Relaxed point defects in BiAlTeO6 (P312)

Each is one defect in a periodic cell, named by the atoms that it adds and removes. Nearby atoms may have rearranged, and its site needn't be the most stable one. Unless it was free, the lattice is the bulk crystal's, which may come from another functional.

F in place of one O atom (Al8Bi8FO47Te8, charge -1), loosely relaxed in r2SCAN:
72
Lattice="0 0 -10.0385 -5.0777 -8.7948 0 -10.1553 0 0" pbc="T T T"
Bi -10.206 -8.702 -10.001
Bi -12.629 -4.358 -10.01
Bi -10.122 -0.005 -10.034
F -5.865 -5.044 -8.912
O -3.254 -2.766 -8.711
O -11.129 -7.051 -8.58
O -8.568 -6.116 -8.605
O -10.649 -4.369 -8.62
O -10.998 -1.599 -8.561
O -3.183 -0.07 -8.597
O -13.385 -8.721 -8.511
O -5.973 -7.407 -8.465
O -3.524 -6.007 -8.547
O -8.454 -2.688 -8.538
O -6.04 -1.239 -8.516
Te -5.116 -2.893 -7.675
Al -2.484 -1.535 -7.575
Te -7.642 -7.416 -7.519
Te -12.694 -7.254 -7.49
Al -5.109 -5.973 -7.504
Al -10.123 -5.838 -7.514
Te -10.062 -2.908 -7.512
Al -7.584 -1.348 -7.47
O -9.264 -7.2 -6.495
O -6.706 -6.084 -6.509
O -11.737 -5.921 -6.476
O -4.548 -4.507 -6.487
O -9.41 -4.402 -6.48
O -11.684 -2.792 -6.5
O -4.048 -1.765 -6.543
O -12.071 -8.681 -6.383
O -4.123 -7.135 -6.407
O -6.672 -2.557 -6.375
O -9.182 -1.596 -6.424
O -1.969 -0.077 -6.419
Bi -2.712 -4.368 -5.106
Bi -7.501 -4.29 -5.079
Bi -5.06 -0.109 -5.058
Bi -5.098 -8.783 -5.018
O -8.24 -8.773 -3.58
O -11.082 -7.234 -3.638
O -5.992 -7.1 -3.57
O -13.629 -6.036 -3.583
O -8.548 -5.998 -3.634
O -10.847 -4.411 -3.62
O -8.571 -2.77 -3.6
O -3.505 -2.672 -3.553
O -0.97 -1.613 -3.573
O -8.295 -0.039 -3.563
O -5.651 -4.379 -3.545
O -6.059 -1.641 -3.516
Al -10.163 -5.89 -2.626
Te -10.194 -2.952 -2.571
Te -12.683 -7.355 -2.542
Te -7.604 -7.28 -2.549
Al -5.037 -5.833 -2.492
Te -5.065 -2.908 -2.461
Al -7.647 -1.497 -2.498
Al -2.552 -1.416 -2.491
O -6.963 -8.753 -1.466
O -9.181 -7.078 -1.513
O -4.119 -7.129 -1.471
O -11.686 -6.106 -1.525
O -6.659 -5.981 -1.471
O -9.567 -4.437 -1.518
O -1.615 -2.735 -1.475
O -9.211 -1.723 -1.462
O -4.385 -4.375 -1.421
O -6.695 -2.794 -1.433
O -4.142 -1.589 -1.42
O -7.03 -0.041 -1.445
Bi -7.784 -4.453 -0.103

F in place of one O atom (Al8Bi8FO47Te8, atomic moments summing to 0.9 μB), loosely relaxed in r2SCAN:
72
Lattice="0 0 -10.0385 -5.0777 -8.7948 0 -10.1553 0 0" pbc="T T T"
Bi -12.669 -4.37 -10.031
F -5.76 -4.77 -8.796
O -13.35 -8.77 -8.576
O -5.986 -7.263 -8.553
O -11.094 -7.116 -8.595
O -8.564 -6.065 -8.608
O -3.492 -6.026 -8.574
O -10.732 -4.395 -8.612
O -8.519 -2.73 -8.575
O -3.376 -2.733 -8.633
O -11.057 -1.623 -8.578
O -6.044 -1.48 -8.583
O -3.171 -0.033 -8.586
Te -7.615 -7.357 -7.539
Te -12.678 -7.308 -7.528
Al -10.134 -5.855 -7.535
Al -5.066 -5.944 -7.515
Te -10.114 -2.928 -7.526
Te -5.046 -2.85 -7.513
Al -2.483 -1.472 -7.541
Al -7.614 -1.421 -7.521
O -12.052 -8.764 -6.456
O -14.269 -7.158 -6.452
O -9.217 -7.162 -6.488
O -11.722 -6.004 -6.479
O -6.665 -6.036 -6.518
O -4.474 -4.47 -6.502
O -9.472 -4.409 -6.479
O -11.721 -2.772 -6.487
O -9.193 -1.622 -6.462
O -4.046 -1.645 -6.45
O -1.894 -0.016 -6.456
O -6.693 -2.662 -6.421
Bi -10.157 -8.79 -5.004
Bi -5.075 -8.789 -5.027
Bi -7.581 -4.362 -5.047
Bi -2.589 -4.404 -5.044
O -8.261 -8.79 -3.578
O -11.103 -7.162 -3.593
O -6.017 -7.124 -3.576
O -8.572 -6.018 -3.595
O -3.489 -6.036 -3.569
O -10.82 -4.402 -3.591
O -5.689 -4.398 -3.572
O -8.571 -2.753 -3.595
O -3.483 -2.73 -3.565
O -6.034 -1.633 -3.55
O -0.97 -1.615 -3.575
O -8.259 -0.019 -3.566
Al -10.169 -5.873 -2.559
Te -12.698 -7.339 -2.511
Te -7.617 -7.311 -2.53
Al -5.069 -5.85 -2.507
Te -10.177 -2.923 -2.549
Te -5.071 -2.929 -2.501
Al -7.622 -1.477 -2.515
Al -2.554 -1.444 -2.507
O -6.984 -8.782 -1.462
O -9.208 -7.11 -1.483
O -4.144 -7.146 -1.464
O -11.724 -6.058 -1.476
O -6.672 -6.007 -1.467
O -9.547 -4.416 -1.487
O -6.694 -2.781 -1.467
O -1.603 -2.74 -1.469
O -9.195 -1.683 -1.463
O -4.424 -4.396 -1.44
O -4.133 -1.628 -1.444
O -6.994 -0.021 -1.446
Bi -7.762 -4.415 -0.111
Bi -10.168 -8.766 0.001
Bi -10.144 -0.008 -0.002
